Relaxed structures from a DFT study of the 180° domain wall on (11-20) in wurtzite Al0.833Sc0.083Y0.083N

They can include metastable forms and reference structures, such as a clean host or a free molecule. Learned potentials proposed many of the starting structures, and made any amorphous part.

The alloy with the wall at one place (Al100N120Sc10Y10), relaxed in r2SCAN+rVV10:
240
Lattice="10.0684 0 0 0 11.0947 0 -0.0221 2.8238 24.0782" pbc="T T T"
N 0.435 10.263 0.582
Al 2.303 10.384 0.74
N 2.799 3.104 0.753
Sc 4.905 3.09 0.786
N 7.785 3.066 0.836
Al 9.773 3.148 0.818
N 0.273 4.914 0.803
N 2.926 8.621 0.832
Al 9.843 8.576 0.79
N 5.305 10.45 0.827
Al 2.217 4.906 0.88
Al 7.296 4.878 0.871
N 5.393 5.06 0.906
Al 4.807 8.636 0.864
Al 7.248 10.509 0.872
N 7.942 8.791 1.145
N 0.41 7.57 2.228
N 2.685 0.347 2.339
Y 9.984 0.345 2.339
N 7.791 0.444 2.287
Al 2.271 7.636 2.308
Al 4.636 0.298 2.357
Al 7.253 2.185 2.43
Al 2.273 2.254 2.368
N 0.406 2.474 2.409
N 2.856 5.814 2.442
N 7.903 5.828 2.398
Al 9.812 5.816 2.38
Al 4.768 5.869 2.424
N 5.371 7.693 2.388
N 5.343 2.05 2.513
Al 7.296 7.648 2.489
N 5.393 4.867 3.917
N 2.738 8.606 3.89
Al 4.658 8.567 3.902
N 2.865 3.062 3.997
Al 4.771 3.072 3.978
N 7.902 3.094 3.99
Al 9.828 3.165 4.024
Al 2.255 4.882 4.014
Al 7.306 4.907 3.984
N 0.337 4.988 4.036
Sc 9.964 8.516 4.032
N 4.962 10.446 3.953
Al 2.348 10.488 4.046
N 7.914 8.384 4.069
Y 7.213 10.458 4.099
N 0.433 10.484 4.247
N 5.359 7.532 5.338
N 5.372 2.185 5.527
Al 4.802 5.739 5.475
Al 4.689 11.498 5.524
N 0.386 2.232 5.598
Al 2.272 2.19 5.61
Al 7.319 2.226 5.6
N 2.904 5.639 5.622
N 7.901 5.776 5.589
Al 7.321 7.562 5.586
Al 9.8 5.789 5.66
Sc 2.308 7.622 5.689
N 2.802 11.434 5.688
Al 9.902 11.487 5.702
N 0.27 7.572 5.823
N 8.056 11.605 5.778
N 5.612 10.669 6.885
N 5.44 4.911 7.012
Al 4.801 3.14 7.076
N 7.941 3.142 7.112
N 2.869 3.056 7.237
Al 9.821 3.091 7.176
N 0.338 4.895 7.242
Al 2.249 4.869 7.235
Al 7.326 4.917 7.158
Y 4.954 8.647 7.169
N 7.793 8.631 7.199
Al 7.447 10.578 7.205
Al 9.777 8.613 7.279
N 0.242 10.472 7.278
Al 2.15 10.509 7.278
N 2.736 8.724 7.386
N 5.521 2.43 8.617
N 0.28 2.136 8.749
Al 7.391 2.284 8.678
N 7.877 5.893 8.734
Al 2.16 2.144 8.791
Sc 4.865 5.816 8.799
N 2.744 5.851 8.83
Al 9.809 5.862 8.793
Al 7.361 7.704 8.85
N 2.682 11.428 8.847
Al 9.784 11.402 8.848
Y 4.926 11.461 8.799
N 0.292 7.695 8.858
Al 2.204 7.713 8.892
N 7.815 11.435 8.891
N 5.492 7.722 9.066
N 8.055 3.27 10.106
Sc 4.68 3.102 10.338
Al 9.915 3.137 10.32
N 2.55 3.083 10.43
N 0.266 4.989 10.414
Al 2.143 4.964 10.431
Al 7.405 4.994 10.358
N 7.954 8.568 10.386
Al 9.83 8.6 10.434
Al 7.328 10.342 10.45
N 0.327 10.435 10.37
Al 2.221 10.449 10.409
N 5.534 4.913 10.484
N 2.837 8.606 10.481
Al 4.778 8.608 10.54
N 5.447 10.317 10.599
N 5.307 1.904 11.808
Y 7.514 2.122 11.858
N 0.155 2.131 12.04
N 2.697 5.832 12.04
N 7.879 5.872 12.036
Al 9.801 5.867 12.03
N 0.339 7.666 12.006
Al 7.316 7.729 11.971
N 8.002 11.135 11.976
Al 4.731 11.272 12.027
Al 9.846 11.275 11.961
N 2.799 11.367 11.995
Al 2.14 2.116 12.065
Sc 4.796 5.933 12.075
Al 2.228 7.69 12.063
N 5.433 7.86 12.12
N 7.935 8.691 13.417
N 0.364 10.326 13.43
Al 9.824 8.587 13.536
Al 2.234 10.417 13.545
Al 7.317 10.423 13.521
N 0.25 4.947 13.618
Al 2.186 4.864 13.607
N 2.882 8.612 13.633
N 5.388 10.492 13.632
N 2.68 3.041 13.651
Y 4.975 2.968 13.689
Al 9.752 3.167 13.671
Al 7.312 4.978 13.661
N 5.405 5.052 13.732
Al 4.803 8.688 13.663
N 7.756 3.169 13.78
N 2.247 11.469 15.106
N 9.99 7.708 15.247
Sc 0.16 11.403 15.185
N 7.531 11.37 15.24
Al 2.828 2.114 15.348
N 9.828 2.32 15.34
N 2.352 5.807 15.261
Al 0.407 5.888 15.303
Al 2.944 7.597 15.268
N 4.989 7.667 15.297
Al 5.474 11.317 15.31
Al 7.93 2.206 15.396
N 7.362 5.687 15.379
Al 5.451 5.838 15.378
Y 7.734 7.779 15.36
N 4.797 1.943 15.647
N 4.756 10.268 16.631
N 2.282 8.383 16.835
Sc 2.724 10.402 16.778
N 2.281 3.112 16.868
N 7.334 3.13 16.925
Al 0.398 3.151 16.889
Al 2.894 4.918 16.863
N 4.8 4.931 16.869
Al 7.981 4.9 16.911
N 9.89 4.97 16.898
Al 0.41 8.522 16.892
Al 5.371 8.579 16.937
Al 8.017 10.53 16.926
Al 5.417 3.154 16.966
N 9.982 10.385 17.021
N 7.266 8.827 17.273
N 7.449 11.635 18.257
Al 2.882 7.59 18.419
N 4.754 7.557 18.357
Y 5.232 11.522 18.382
N 9.919 2.207 18.476
Al 2.861 2.317 18.508
Al 7.991 2.272 18.473
Al 0.394 5.832 18.506
N 2.3 5.781 18.491
Al 5.415 5.805 18.459
N 7.346 5.821 18.461
N 9.872 7.66 18.504
Al 0.501 11.47 18.522
N 2.44 11.546 18.55
N 4.72 2.534 18.565
Al 7.943 7.625 18.584
N 2.382 8.642 19.936
Al 0.472 8.605 20.044
Y 7.96 10.432 19.993
Al 0.385 3.115 20.071
N 2.275 3.116 20.1
Al 5.426 3.205 20.124
N 7.352 3.157 20.052
Al 2.908 4.906 20.083
Al 7.938 4.943 20.069
N 9.843 4.933 20.077
N 4.837 5.017 20.097
Sc 5.287 8.485 20.139
N 0.12 10.491 20.105
Al 2.829 10.509 20.125
N 7.36 8.312 20.2
N 4.743 10.46 20.25
N 7.173 11.691 21.556
N 4.787 13.311 21.643
N 9.86 13.266 21.619
Al 7.934 13.362 21.636
N 2.234 5.669 21.67
N 7.388 5.749 21.702
Al 0.364 5.779 21.695
Al 5.464 5.8 21.701
Al 8.01 7.54 21.739
N 9.999 7.674 21.691
Al 0.465 11.447 21.726
N 2.374 11.456 21.742
Al 5.326 11.512 21.658
Al 2.906 13.299 21.651
Sc 2.739 7.654 21.762
N 4.788 7.541 21.901
N 4.824 4.805 23.134
Al 0.43 3.083 23.16
N 2.355 3.101 23.207
Al 5.409 3.065 23.205
N 7.338 3.086 23.244
Al 2.913 4.868 23.216
N 7.34 8.389 23.231
N 9.875 10.494 23.202
Al 7.927 4.864 23.281
N 9.849 4.884 23.296
Al 5.413 8.595 23.282
Al 0.369 8.727 23.271
Al 2.967 10.514 23.277
N 4.983 10.492 23.273
Y 7.612 10.541 23.328
N 2.295 8.796 23.408
